Monoclinic MgBrAt from first principles

The starting structure is a guess, made by putting other elements into another crystal's structure, with its cell estimated from like compounds, by learned potentials and a fit to DFT's volumes.

Method
The geometry is from HSE06+D3 (VASP, 370 eV cutoff) under symmetry constraints. Values from r2SCAN+D3(BJ) (our DFT code) and r2SCAN+D4+SOC (our DFT code) follow a separate relaxation.

Computing times, on virtual CPUs of a shared AMD EPYC server
Method | k-points | One run
HSE06+D3 (VASP) | 5×3×5 | not given
r2SCAN+D3(BJ) (our DFT code) | 6×4×6 | 94 s on 1 CPU
r2SCAN+D4+SOC (our DFT code) | 6×4×6 | 96 s on 2 CPUs
HSEsol (our DFT code) | 4×3×4 | 74 s on 2 CPUs
One run is the wall time to compute the 6-atom cell from scratch, at fixed geometry with those k-points, plus any analysis of its bands, orbitals and charges, which differs between methods. Semilocal runs correct the energies, forces and stresses of HSE06+D3 (VASP) and HSEsol (our DFT code) for a coarse k-mesh, and a single run's time leaves them out.

The formation energy's elemental references include the Br2 molecule. Spin-orbit coupling splits the 6p bands of At by 2 eV or more, so the gaps, masses and densities of states of a method without it are rough. HSE06+D3 (VASP): In tests on layered crystals, this functional mostly had a layer's own lattice within 1%, but put the layers 2 to 3% too far apart.

Structure
data_MgBrAt
_symmetry_space_group_name_H-M 'C2/m'
_symmetry_Int_Tables_number 12
_cell_length_a 15.002
_cell_length_b 4.087
_cell_length_c 6.961
_cell_angle_alpha 90
_cell_angle_beta 112.11
_cell_angle_gamma 90
loop_
_atom_site_label
_atom_site_fract_x
_atom_site_fract_y
_atom_site_fract_z
Mg1 0.2505 0 0.2604
Br1 0.6482 0 0.3321
At1 0.1201 0 0.8141

Properties
Band gap (eV): HSE06+D3 gives 3.53, r2SCAN+D3(BJ) gives 3.32, r2SCAN+D4+SOC gives 2.61
Formation energy (eV/atom): r2SCAN+D3(BJ) gives −1.554
Volume per atom (Å³): HSE06+D3 gives 32.95, r2SCAN+D3(BJ) gives 32.30, r2SCAN+D4+SOC gives 32.98
Harmonic-mean electron mass (m_e): HSE06+D3 gives 0.220, r2SCAN+D3(BJ) gives 0.224, r2SCAN+D4+SOC gives 0.224

In HSE06+D3 the conduction edge is mainly Mg s, At s and Br s.

Stability
At 0 K, rVV10 in our DFT code finds no imaginary vibration at the zone centre.